Hexagonal La2FeP2Se from first principles

This crystal was derived from La2CuP2Se (P-6m2; itself a randomly generated crystal) by replacing Cu by Fe.

PBEsol: plane-wave DFT (VASP), gave the structure
MACE-MPA-0: machine-learned potential, relaxed for itself

Computing times, on virtual CPUs of a shared Intel Xeon server
Method | k-points | One run
PBEsol (VASP) | 11×11×4 | 2.7 min on 4 CPUs
MACE-MPA-0 | n/a | under 1 s on 1 CPU
One run is the wall time to compute the 6-atom cell from scratch, at fixed geometry with those k-points, plus any analysis of its bands, orbitals and charges, which differs between methods.

A machine-learned potential finds that this structure, once disturbed, distorts and gains at least 331 meV per atom. The formation energy's elemental references include orthorhombic P. The density of states is a broadened average over interpolated bands, and can be 20% or more from the value at the Fermi level itself. The spins were started parallel, and another order may lie lower.

Formation energy (eV/atom): PBEsol gives −0.694, MACE-MPA-0 gives −0.737
Spin moment per atom (μB): PBEsol gives 0.67
Volume per atom (Å³): PBEsol gives 29.76, MACE-MPA-0 gives 31.27
Density of states at E_F (states/eV per atom): PBEsol gives 0.64

It has no band gap in PBEsol, and the states at the Fermi level are mainly Fe d.

At 0 K, MACE-MPA-0 finds almost no stiffness against one strain.

data_La2FeP2Se
_symmetry_space_group_name_H-M 'P-6m2'
_symmetry_Int_Tables_number 187
_cell_length_a 4.37
_cell_length_b 4.37
_cell_length_c 10.799
_cell_angle_alpha 90
_cell_angle_beta 90
_cell_angle_gamma 120
loop_
_atom_site_label
_atom_site_fract_x
_atom_site_fract_y
_atom_site_fract_z
P1 0.6667 0.3333 0.2987
Fe1 0.6667 0.3333 0.5
Se1 0 0 0
La1 0.3333 0.6667 0.1841